Relaxed structures from a DFT study of Mn on Al's site in Al2O3 (R-3c)

They can include metastable forms and reference structures, such as a clean host or a free molecule. Learned potentials proposed many of the starting structures, and made any amorphous part.

A periodic cell (Al75MnO114, net moment 4 μB), relaxed in DD-r2SCAN (32.2% exact exchange):
190
Lattice="4.7188 10.8976 -4.2966 7.0782 -9.5354 -4.2966 -11.797 -1.3622 -4.2966" pbc="T T T"
O -0.722 -1.472 -11.816
O 1.634 0.111 -11.818
O -0.916 1.364 -11.817
Al -0.002 0.001 -10.981
Al 0.004 -2.724 -10.502
Al -2.36 1.364 -10.503
Al 2.358 1.358 -10.505
O -1.634 -5.338 -9.668
O -3.789 -4.073 -9.663
O 0.916 -4.089 -9.666
O -1.629 -2.831 -9.665
O 3.088 -2.842 -9.655
O 0.727 -1.253 -9.666
O 5.441 -1.256 -9.666
O -3.992 -1.247 -9.668
O -1.444 0 -9.671
O 3.271 -0.004 -9.667
O 5.438 1.245 -9.668
O -3.995 1.255 -9.669
O 0.723 1.25 -9.672
O -1.637 2.836 -9.673
O 3.074 2.83 -9.668
O -3.806 4.087 -9.668
O 0.911 4.088 -9.67
O -1.64 5.339 -9.667
Al -0.001 -5.452 -8.83
Al -4.695 -5.431 -8.818
Al -2.356 -1.36 -8.831
Al 2.362 -1.366 -8.827
Al 7.078 -1.361 -8.829
Al -4.721 2.725 -8.831
Al -0.001 2.722 -8.836
Al 4.707 2.715 -8.832
Al -2.361 6.812 -8.83
Al -4.713 -8.169 -8.351
Al -2.351 -4.079 -8.354
Al 2.355 -4.094 -8.356
Al -4.717 0.002 -8.355
Al 0.004 -0.003 -8.358
Al 4.721 -0.002 -8.356
Al 9.438 -0.003 -8.356
Al -2.36 4.087 -8.359
Al 2.357 4.086 -8.356
Al -4.72 8.173 -8.355
O -0.918 -9.539 -7.519
O -3.083 -8.282 -7.521
O -5.443 -6.696 -7.523
O -0.728 -6.702 -7.523
O 1.441 -5.452 -7.52
O -3.269 -5.445 -7.519
O -5.431 -4.183 -7.495
O -0.721 -4.197 -7.517
O 4.009 -4.199 -7.494
O -3.078 -2.611 -7.516
O 1.641 -2.62 -7.515
O 6.361 -2.612 -7.52
O -5.63 -1.356 -7.514
O -0.909 -1.363 -7.519
O 3.808 -1.363 -7.516
O 8.527 -1.361 -7.518
O -3.078 -0.112 -7.526
O 1.639 -0.114 -7.519
O 6.358 -0.108 -7.521
O -5.443 1.473 -7.522
O -0.72 1.468 -7.528
O 3.995 1.469 -7.52
O 8.713 1.471 -7.519
O -3.273 2.725 -7.524
O 1.446 2.72 -7.524
O 6.159 2.723 -7.518
O -5.441 3.976 -7.517
O -0.723 3.974 -7.525
O 3.99 3.974 -7.515
O 8.708 3.977 -7.525
O -7.799 5.561 -7.516
O -3.083 5.558 -7.519
O 1.636 5.559 -7.521
O -5.63 6.812 -7.514
O -0.915 6.808 -7.518
O -3.086 8.06 -7.516
Al -7.081 -6.81 -6.687
Al -2.36 -6.811 -6.681
Al 2.345 -6.825 -6.689
Al -4.714 -2.716 -6.675
Al 0.001 -2.726 -6.679
Al 4.737 -2.698 -6.66
Al 9.441 -2.722 -6.681
Al -7.078 1.363 -6.684
Al -2.358 1.36 -6.694
Al 2.36 1.36 -6.684
Al 7.076 1.365 -6.682
Al -4.717 5.446 -6.682
Al 0.001 5.445 -6.689
Al 4.711 5.449 -6.676
Al -2.362 9.532 -6.682
Al 2.355 -9.542 -6.211
Al -0.002 -5.452 -6.203
Al -4.721 -5.442 -6.201
Mn 4.72 -5.442 -6.198
Al -7.079 -1.363 -6.206
Al -2.358 -1.364 -6.209
Al 2.362 -1.365 -6.203
Al 7.085 -1.355 -6.204
Al -9.436 2.727 -6.209
Al -4.717 2.72 -6.207
Al 0.005 2.722 -6.216
Al 4.718 2.727 -6.208
Al -2.358 6.807 -6.206
Al 2.358 6.812 -6.207
Al 7.073 6.809 -6.203
O 3.077 -8.068 -5.377
O 0.883 -6.832 -5.375
O 5.637 -6.829 -5.363
O -1.64 -5.56 -5.37
O 7.796 -5.555 -5.377
O -8.717 -3.977 -5.371
O -3.994 -3.975 -5.363
O 0.712 -3.973 -5.366
O -6.166 -2.722 -5.364
O -1.448 -2.723 -5.368
O 3.278 -2.724 -5.366
O -8.717 -1.472 -5.37
O -3.996 -1.474 -5.371
O 0.724 -1.473 -5.369
O 5.446 -1.435 -5.371
O -6.361 0.109 -5.372
O -1.633 0.103 -5.374
O 3.082 0.111 -5.369
O -3.809 1.342 -5.393
O -8.527 1.362 -5.372
O 0.915 1.361 -5.373
O 5.634 1.37 -5.37
O -6.354 2.612 -5.371
O -1.634 2.598 -5.394
O 3.084 2.612 -5.373
O -3.992 4.199 -5.372
O 0.736 4.198 -5.39
O 5.439 4.198 -5.367
O -1.447 5.443 -5.373
O 3.273 5.451 -5.369
O 0.722 6.702 -5.372
O 5.439 6.704 -5.363
O 3.081 8.283 -5.369
O 0.913 9.534 -5.37
O 2.976 -5.577 -5.344
O 5.5 -3.871 -5.337
Al -2.347 4.058 -4.553
Al 4.701 -8.186 -4.525
Al -2.36 -4.087 -4.532
Al 2.345 -4.078 -4.523
Al -9.439 -0.001 -4.536
Al -4.725 -0.004 -4.538
Al 0.002 -0.001 -4.535
Al 4.72 0.013 -4.532
Al 2.363 4.085 -4.538
Al 4.718 8.174 -4.532
Al 2.335 -6.807 -4.057
Al -4.719 -2.727 -4.055
Al -0.006 -2.724 -4.057
Al -2.364 1.339 -4.076
Al -7.084 1.359 -4.06
Al 2.362 1.36 -4.063
Al 0.01 5.453 -4.073
Al 4.72 5.451 -4.055
Al 4.732 -2.712 -4.045
O -3.129 2.791 -3.297
O -0.863 4.054 -3.292
O 1.622 -5.336 -3.204
O -0.917 -4.086 -3.219
O 3.804 -4.087 -3.227
O -3.084 -2.836 -3.219
O 1.633 -2.832 -3.22
O -5.445 -1.258 -3.222
O -0.725 -1.253 -3.22
O 3.997 -1.248 -3.218
O -3.278 -0.011 -3.228
O 1.445 0.001 -3.222
O -5.452 1.24 -3.226
O -0.727 1.248 -3.225
O 3.996 1.253 -3.223
O 1.648 2.832 -3.226
O 3.807 4.088 -3.222
O 1.641 5.34 -3.225
Al -2.362 -1.364 -2.385
Al 2.358 -1.361 -2.384
Al 0.017 2.717 -2.404
Al -0.004 -0.002 -1.911
O 0.912 -1.361 -1.073
O -1.64 -0.11 -1.073
O 0.72 1.475 -1.078

A periodic cell (Al75MnO114, charge -1, net moment 5 μB), relaxed in DD-r2SCAN (32.2% exact exchange):
190
Lattice="4.7188 10.8976 -4.2966 7.0782 -9.5354 -4.2966 -11.797 -1.3622 -4.2966" pbc="T T T"
O -0.721 -1.479 -11.813
O 1.644 0.1 -11.808
O -0.904 1.339 -11.779
Al 0.006 -0.012 -10.969
Al 0.002 -2.727 -10.504
Al -2.35 1.36 -10.505
Al 2.355 1.357 -10.505
O -1.634 -5.339 -9.669
O -3.782 -4.068 -9.662
O 0.908 -4.086 -9.671
O -1.628 -2.829 -9.664
O 3.065 -2.816 -9.7
O 0.721 -1.253 -9.666
O 5.439 -1.256 -9.669
O -3.995 -1.246 -9.668
O -1.447 -0.005 -9.658
O 3.272 0.001 -9.668
O 0.725 1.247 -9.661
O 5.438 1.243 -9.667
O -3.992 1.256 -9.673
O -1.636 2.836 -9.672
O 3.066 2.828 -9.666
O -3.805 4.085 -9.672
O 0.907 4.088 -9.673
O -1.639 5.338 -9.672
Al -4.695 -5.433 -8.825
Al 0.001 -5.449 -8.829
Al -2.36 -1.361 -8.829
Al 2.361 -1.362 -8.832
Al 7.077 -1.364 -8.829
Al -4.72 2.726 -8.832
Al -0.001 2.723 -8.832
Al 4.7 2.71 -8.833
Al -2.358 6.811 -8.832
Al -4.709 -8.207 -8.359
Al -2.353 -4.079 -8.356
Al 2.36 -4.081 -8.367
Al -4.716 0.004 -8.356
Al -0.002 -0.001 -8.351
Al 4.72 -0.003 -8.355
Al 9.44 -0.01 -8.356
Al -2.36 4.086 -8.362
Al 2.353 4.087 -8.356
Al -4.717 8.168 -8.356
O 3.986 -4.119 -7.607
O -0.911 -9.538 -7.52
O -3.079 -8.29 -7.517
O -5.443 -6.701 -7.534
O -0.734 -6.702 -7.526
O -3.269 -5.444 -7.518
O 1.428 -5.445 -7.528
O -5.427 -4.176 -7.482
O -0.729 -4.195 -7.517
O -3.079 -2.609 -7.516
O 1.628 -2.609 -7.524
O 6.367 -2.601 -7.528
O -5.628 -1.351 -7.511
O -0.913 -1.362 -7.515
O 3.801 -1.352 -7.52
O 8.528 -1.359 -7.517
O -3.079 -0.11 -7.524
O 1.634 -0.108 -7.518
O 6.359 -0.101 -7.526
O -5.443 1.475 -7.524
O -0.724 1.471 -7.524
O 3.991 1.471 -7.52
O 8.716 1.466 -7.518
O -3.275 2.724 -7.53
O 1.443 2.722 -7.524
O 6.156 2.724 -7.517
O -5.443 3.978 -7.524
O -0.723 3.975 -7.53
O 3.983 3.974 -7.511
O 8.714 3.977 -7.534
O -7.802 5.558 -7.515
O -3.082 5.56 -7.53
O 1.634 5.561 -7.524
O -5.634 6.807 -7.524
O -0.913 6.81 -7.524
O -3.08 8.062 -7.524
Al -7.079 -6.811 -6.696
Al -2.364 -6.814 -6.683
Al 2.363 -6.803 -6.693
Al -4.713 -2.714 -6.672
Al -0.002 -2.725 -6.68
Al 4.723 -2.732 -6.693
Al 9.437 -2.723 -6.68
Al -7.075 1.366 -6.681
Al -2.361 1.367 -6.684
Al 2.354 1.364 -6.681
Al 7.078 1.367 -6.683
Al -4.715 5.447 -6.684
Al -0.005 5.445 -6.684
Al 4.705 5.449 -6.672
Al -2.359 9.53 -6.681
Al 2.358 -9.532 -6.209
Al -0.001 -5.457 -6.203
Al -4.723 -5.44 -6.208
Al -7.073 -1.363 -6.209
Al -2.359 -1.359 -6.207
Al 2.362 -1.364 -6.209
Al 7.071 -1.358 -6.203
Al -9.441 2.722 -6.209
Al -4.711 2.728 -6.204
Al -0.008 2.729 -6.204
Al 4.716 2.73 -6.209
Al -2.361 6.802 -6.204
Al 2.355 6.81 -6.207
Al 7.071 6.803 -6.208
Mn 4.718 -5.449 -6.03
O 3.082 -8.067 -5.373
O 0.854 -6.85 -5.379
O -1.643 -5.561 -5.371
O 7.804 -5.557 -5.373
O -8.714 -3.982 -5.376
O -3.992 -3.974 -5.362
O 0.694 -3.966 -5.365
O -6.163 -2.72 -5.365
O -1.456 -2.72 -5.367
O 3.269 -2.723 -5.373
O -8.702 -1.483 -5.369
O -3.995 -1.473 -5.369
O 0.721 -1.47 -5.372
O 5.437 -1.402 -5.379
O -6.357 0.109 -5.371
O -1.636 0.105 -5.374
O 3.076 0.117 -5.37
O -3.814 1.338 -5.403
O -8.516 1.364 -5.37
O 0.911 1.365 -5.372
O 5.634 1.379 -5.369
O -6.352 2.614 -5.372
O -1.644 2.608 -5.389
O 3.083 2.613 -5.371
O -3.998 4.205 -5.389
O 0.747 4.202 -5.403
O 5.436 4.196 -5.365
O -1.438 5.446 -5.389
O 3.272 5.45 -5.369
O 0.726 6.704 -5.374
O 5.437 6.704 -5.362
O 3.082 8.273 -5.367
O 0.912 9.533 -5.372
O 5.749 -6.982 -5.33
O 2.875 -5.576 -5.33
O 5.53 -3.79 -5.33
Al 4.72 -8.203 -4.528
Al -2.361 -4.087 -4.532
Al 2.333 -4.073 -4.528
Al -9.417 -0.009 -4.536
Al -4.721 0.001 -4.535
Al -0.002 0.001 -4.533
Al 4.716 0.023 -4.536
Al -2.36 4.086 -4.472
Al 2.358 4.085 -4.535
Al 4.719 8.172 -4.532
Al 2.325 -6.803 -4.063
Al -4.718 -2.725 -4.055
Al -0.01 -2.722 -4.059
Al 4.742 -2.699 -4.063
Al -7.077 1.364 -4.058
Al -2.366 1.36 -4.071
Al 2.356 1.362 -4.058
Al 0.004 5.444 -4.071
Al 4.718 5.45 -4.055
O -3.145 2.787 -3.31
O -0.842 4.056 -3.31
O 1.61 -5.336 -3.186
O -0.921 -4.086 -3.22
O 3.805 -4.087 -3.238
O -3.083 -2.834 -3.219
O 1.63 -2.833 -3.222
O -5.443 -1.255 -3.222
O -0.723 -1.258 -3.22
O 3.999 -1.245 -3.22
O -3.274 -0.01 -3.228
O 1.451 -0.009 -3.229
O -5.45 1.244 -3.224
O -0.718 1.235 -3.232
O 3.996 1.256 -3.223
O 1.647 2.832 -3.224
O 3.808 4.087 -3.222
O 1.645 5.343 -3.228
Al -2.359 -1.363 -2.384
Al 2.363 -1.365 -2.387
Al -0.01 2.724 -2.396
Al 0.007 0.004 -1.907
O 0.918 -1.367 -1.075
O -1.632 -0.14 -1.068
O 0.786 1.44 -1.083

A periodic cell (Al75MnO114, charge +1, net moment 3 μB), relaxed in r2SCAN:
190
Lattice="4.7594 10.9914 -4.332 7.1392 -9.6175 -4.332 -11.8986 -1.3739 -4.332" pbc="T T T"
O -0.728 -1.485 -11.916
O 1.65 0.112 -11.916
O -0.922 1.373 -11.913
Al -0.001 -0.001 -11.074
Al -0.001 -2.748 -10.588
Al -2.382 1.374 -10.586
Al 2.379 1.374 -10.591
O -1.646 -5.379 -9.744
O -3.837 -4.126 -9.75
O 0.923 -4.12 -9.746
O -1.652 -2.858 -9.747
O 3.11 -2.859 -9.745
O -4.035 -1.264 -9.745
O 0.727 -1.262 -9.748
O 5.487 -1.264 -9.745
O -1.459 0.001 -9.745
O 3.3 0.001 -9.745
O -4.034 1.261 -9.745
O 0.73 1.262 -9.745
O 5.487 1.261 -9.748
O -1.651 2.857 -9.745
O 3.108 2.858 -9.745
O -3.838 4.12 -9.745
O 0.923 4.122 -9.748
O -1.65 5.382 -9.746
Al -4.759 -5.497 -8.906
Al 0.004 -5.491 -8.9
Al -2.382 -1.375 -8.907
Al 2.378 -1.376 -8.917
Al 7.14 -1.375 -8.907
Al -4.759 2.749 -8.904
Al -0.002 2.749 -8.917
Al 4.761 2.748 -8.917
Al -2.378 6.863 -8.9
Al -4.761 -8.245 -8.414
Al -2.381 -4.12 -8.42
Al 2.38 -4.123 -8.422
Al -4.754 0.007 -8.42
Al -0.009 -0.003 -8.428
Al 4.765 -0.006 -8.428
Al 9.517 -0.002 -8.42
Al -2.381 4.122 -8.422
Al 2.381 4.13 -8.428
Al -4.758 8.243 -8.414
O -0.923 -9.618 -7.584
O -3.109 -8.356 -7.584
O -5.488 -6.759 -7.583
O -0.73 -6.759 -7.581
O -3.302 -5.497 -7.584
O 1.457 -5.495 -7.579
O -5.489 -4.232 -7.581
O -0.732 -4.234 -7.579
O 4.03 -4.232 -7.579
O -3.112 -2.636 -7.582
O 1.646 -2.636 -7.581
O 6.409 -2.637 -7.58
O -5.691 -1.365 -7.576
O -0.924 -1.374 -7.58
O 3.832 -1.367 -7.569
O 8.597 -1.377 -7.582
O -3.109 -0.11 -7.58
O 1.646 -0.114 -7.581
O 6.41 -0.113 -7.58
O -5.493 1.486 -7.579
O -0.721 1.485 -7.569
O 4.034 1.483 -7.581
O 8.791 1.483 -7.579
O -3.301 2.747 -7.579
O 6.218 2.744 -7.581
O 1.457 2.752 -7.581
O -5.489 4.01 -7.579
O -0.727 4.013 -7.581
O 4.026 4.002 -7.569
O 8.789 4.009 -7.579
O -7.87 5.606 -7.581
O -3.108 5.607 -7.579
O 1.651 5.608 -7.58
O -5.682 6.87 -7.583
O -0.922 6.871 -7.579
O -3.109 8.133 -7.581
Al 2.379 1.374 -6.811
Al -7.139 -6.871 -6.739
Al -2.381 -6.869 -6.742
Al 2.378 -6.87 -6.739
Al -4.757 -2.752 -6.738
Al -0.009 -2.751 -6.741
Al 4.76 -2.75 -6.739
Al 9.52 -2.744 -6.738
Al -7.133 1.397 -6.724
Al -2.382 1.373 -6.739
Al 7.146 1.368 -6.741
Al -4.76 5.496 -6.739
Al 0.001 5.505 -6.741
Al 4.759 5.497 -6.739
Al -2.379 9.617 -6.742
Al 2.38 -9.618 -6.256
Al -4.76 -5.495 -6.256
Al 0 -5.495 -6.254
Al 4.753 -5.494 -6.254
Al -2.385 -1.376 -6.259
Al 2.365 -1.399 -6.271
Al 7.143 -1.378 -6.259
Al 4.788 2.748 -6.271
Al -4.755 2.751 -6.254
Al -0.015 2.772 -6.271
Al -2.38 6.868 -6.254
Al 2.38 6.875 -6.259
Al 7.14 6.864 -6.254
Al -7.131 -1.391 -6.233
Al -9.509 2.764 -6.233
O 3.106 -8.132 -5.414
O 0.92 -6.869 -5.413
O 5.679 -6.872 -5.414
O -1.65 -5.607 -5.413
O 3.107 -5.607 -5.413
O 7.871 -5.614 -5.423
O -8.788 -4.011 -5.414
O -4.029 -4.011 -5.415
O 0.729 -4.007 -5.413
O 5.487 -4.012 -5.414
O -6.216 -2.755 -5.412
O -1.457 -2.744 -5.413
O 3.3 -2.744 -5.412
O -8.788 -1.483 -5.423
O -4.035 -1.485 -5.418
O 0.73 -1.479 -5.412
O 5.491 -1.489 -5.416
O -6.418 0.112 -5.423
O -1.656 0.11 -5.416
O 3.121 0.119 -5.42
O -8.601 1.375 -5.423
O -3.839 1.375 -5.414
O 0.922 1.358 -5.42
O 5.674 1.372 -5.412
O -6.412 2.639 -5.414
O -1.648 2.635 -5.412
O 3.095 2.643 -5.42
O -4.03 4.234 -5.413
O 0.733 4.228 -5.412
O 5.485 4.23 -5.412
O -1.456 5.493 -5.413
O 3.302 5.5 -5.416
O 0.731 6.755 -5.413
O 5.489 6.758 -5.414
O 3.11 8.358 -5.418
O 0.921 9.616 -5.415
Al 4.752 -8.243 -4.568
Al -2.38 -4.12 -4.575
Al 2.38 -4.124 -4.572
Al -9.519 0 -4.574
Al -4.761 0 -4.574
Al -0.033 -0.021 -4.569
Al 4.793 -0.018 -4.569
Al -2.382 4.122 -4.572
Al 2.377 4.16 -4.569
Al 4.759 8.244 -4.574
Mn 2.379 1.374 -4.153
Al 2.38 -6.869 -4.09
Al 0.003 -2.757 -4.088
Al 4.76 -2.756 -4.088
Al -4.758 -2.748 -4.088
Al -7.14 1.375 -4.082
Al -2.388 1.376 -4.088
Al -0.01 5.497 -4.088
Al 4.765 5.501 -4.088
O -5.49 -1.262 -3.252
O 4.034 -1.255 -3.252
O 1.475 0.001 -3.265
O -5.489 1.262 -3.251
O -0.725 1.255 -3.252
O 4.02 1.277 -3.265
O 1.642 2.843 -3.265
O 3.828 4.121 -3.252
O 1.649 -5.385 -3.247
O -0.921 -4.123 -3.248
O 3.836 -4.122 -3.247
O -3.107 -2.858 -3.25
O 1.653 -2.856 -3.247
O -0.717 -1.259 -3.244
O -3.301 -0.001 -3.249
O -3.109 2.86 -3.247
O -0.921 4.117 -3.247
O 1.647 5.372 -3.244
Al -2.385 -1.375 -2.406
Al 2.396 -1.392 -2.392
Al -0.024 2.742 -2.392
Al -0.02 0.001 -1.901
O 0.925 -1.368 -1.091
O -1.658 -0.11 -1.08
O 0.729 1.482 -1.091

A periodic cell (Al75MnO114, net moment 4 μB), relaxed in r2SCAN:
190
Lattice="4.7594 10.9914 -4.332 7.1392 -9.6175 -4.332 -11.8986 -1.3739 -4.332" pbc="T T T"
O -0.728 -1.484 -11.913
O 1.648 0.112 -11.915
O -0.924 1.377 -11.915
Al -0.002 0.001 -11.073
Al 0.004 -2.748 -10.586
Al -2.38 1.376 -10.587
Al 2.379 1.37 -10.589
O -1.456 0 -9.751
O 0.729 1.261 -9.751
O -1.652 2.86 -9.753
O 0.918 4.123 -9.75
O -1.649 -5.384 -9.747
O -3.822 -4.109 -9.742
O 0.923 -4.124 -9.745
O -1.643 -2.855 -9.745
O 3.115 -2.867 -9.734
O -4.027 -1.258 -9.747
O 0.733 -1.264 -9.746
O 5.488 -1.267 -9.746
O 3.3 -0.005 -9.747
O -4.03 1.265 -9.749
O 5.484 1.256 -9.747
O 3.1 2.855 -9.747
O -3.839 4.122 -9.747
O -1.654 5.385 -9.747
Al -4.735 -5.48 -8.894
Al -0.001 -5.5 -8.904
Al -2.377 -1.372 -8.906
Al 2.382 -1.378 -8.902
Al 7.139 -1.373 -8.904
Al -4.761 2.748 -8.906
Al -0.001 2.746 -8.911
Al 4.747 2.738 -8.906
Al -2.382 6.87 -8.905
Al -4.752 -8.24 -8.417
Al -2.371 -4.115 -8.42
Al 2.373 -4.13 -8.424
Al -4.757 0.002 -8.421
Al 0.004 -0.003 -8.424
Al 4.761 -0.003 -8.423
Al 9.519 -0.003 -8.422
Al -2.381 4.122 -8.426
Al 2.377 4.121 -8.422
Al -4.761 8.243 -8.421
O -0.926 -9.621 -7.581
O -3.109 -8.354 -7.583
O -5.49 -6.754 -7.586
O -0.734 -6.76 -7.585
O -3.297 -5.492 -7.581
O 1.453 -5.499 -7.582
O -5.479 -4.22 -7.557
O -0.727 -4.233 -7.579
O 4.044 -4.233 -7.559
O -3.105 -2.634 -7.578
O 1.655 -2.643 -7.577
O 6.416 -2.635 -7.582
O -5.679 -1.368 -7.576
O -0.917 -1.375 -7.581
O 3.842 -1.376 -7.577
O 8.6 -1.372 -7.58
O -3.104 -0.113 -7.587
O 1.653 -0.116 -7.58
O 6.413 -0.109 -7.583
O -5.489 1.486 -7.583
O -0.726 1.481 -7.59
O 4.029 1.481 -7.582
O 8.788 1.484 -7.581
O -3.302 2.748 -7.586
O 1.458 2.743 -7.586
O 6.211 2.746 -7.579
O -5.487 4.01 -7.579
O -0.729 4.008 -7.588
O 4.024 4.008 -7.576
O 8.782 4.011 -7.588
O -7.866 5.609 -7.577
O -3.11 5.606 -7.581
O 1.651 5.608 -7.584
O -5.678 6.871 -7.576
O -0.923 6.867 -7.581
O -3.112 8.129 -7.578
Al -2.378 1.372 -6.751
Al -7.142 -6.869 -6.745
Al -2.38 -6.87 -6.738
Al 2.369 -6.882 -6.744
Al -4.755 -2.74 -6.732
Al 0.001 -2.75 -6.736
Al 4.779 -2.724 -6.717
Al 9.522 -2.746 -6.738
Al -7.138 1.374 -6.74
Al 2.381 1.371 -6.741
Al 7.136 1.376 -6.738
Al -4.757 5.493 -6.739
Al 0.001 5.491 -6.747
Al 4.751 5.496 -6.733
Al -2.382 9.614 -6.739
Al 2.375 -9.623 -6.26
Al -4.762 -5.489 -6.25
Al -0.002 -5.5 -6.251
Al -7.14 -1.375 -6.254
Al -2.378 -1.376 -6.258
Al 2.383 -1.377 -6.252
Al 7.147 -1.367 -6.253
Al -4.757 2.744 -6.256
Al 0.006 2.745 -6.264
Al -9.517 2.75 -6.259
Al 4.759 2.751 -6.256
Al -2.377 6.865 -6.255
Al 2.378 6.871 -6.256
Al 7.133 6.867 -6.251
Mn 4.758 -5.488 -6.241
O 3.102 -8.137 -5.421
O 0.889 -6.891 -5.418
O 5.687 -6.889 -5.408
O -1.654 -5.608 -5.415
O 2.994 -5.626 -5.388
O 7.863 -5.603 -5.421
O -8.792 -4.011 -5.415
O -4.029 -4.009 -5.408
O 0.717 -4.007 -5.41
O 5.548 -3.907 -5.383
O -6.219 -2.745 -5.409
O -1.461 -2.747 -5.413
O 3.307 -2.748 -5.41
O -8.792 -1.485 -5.414
O -4.03 -1.487 -5.415
O 0.731 -1.486 -5.413
O 5.493 -1.45 -5.415
O -6.415 0.11 -5.415
O -1.647 0.104 -5.418
O 3.109 0.111 -5.413
O -8.6 1.374 -5.416
O -3.841 1.355 -5.437
O 0.923 1.373 -5.417
O 5.683 1.381 -5.414
O -6.409 2.634 -5.415
O -1.648 2.621 -5.439
O 3.11 2.634 -5.417
O -4.026 4.235 -5.415
O 0.744 4.235 -5.437
O 5.485 4.234 -5.411
O -1.459 5.491 -5.418
O 3.301 5.499 -5.414
O 0.729 6.76 -5.416
O 5.486 6.762 -5.406
O 3.108 8.355 -5.413
O 0.92 9.616 -5.415
Al 4.739 -8.256 -4.563
Al -2.38 -4.123 -4.572
Al 2.365 -4.113 -4.562
Al -9.52 0 -4.576
Al -4.765 -0.004 -4.577
Al 0.003 -0.001 -4.575
Al 4.761 0.013 -4.571
Al -2.364 4.093 -4.586
Al 2.384 4.121 -4.578
Al 4.758 8.245 -4.571
Al 2.353 -6.865 -4.087
Al -4.76 -2.75 -4.087
Al -0.007 -2.747 -4.088
Al 4.772 -2.736 -4.075
Al -7.144 1.371 -4.091
Al -2.383 1.35 -4.108
Al 2.383 1.372 -4.093
Al 0.012 5.502 -4.106
Al 4.761 5.498 -4.086
O 3.837 -4.123 -3.254
O -3.306 -0.011 -3.254
O -5.498 1.252 -3.252
O -0.732 1.259 -3.252
O -3.154 2.816 -3.324
O 1.663 2.857 -3.253
O -0.866 4.088 -3.328
O 1.656 5.387 -3.252
O 1.635 -5.381 -3.228
O -0.926 -4.121 -3.246
O -3.11 -2.86 -3.246
O 1.647 -2.856 -3.246
O -5.492 -1.268 -3.248
O -0.731 -1.263 -3.247
O 4.031 -1.259 -3.244
O 1.457 0.001 -3.249
O 4.031 1.264 -3.25
O 3.84 4.123 -3.248
Al -2.383 -1.376 -2.407
Al 2.378 -1.373 -2.406
Al 0.014 2.745 -2.428
Al -0.005 0 -1.924
O 0.92 -1.373 -1.081
O -1.655 -0.111 -1.082
O 0.725 1.489 -1.087
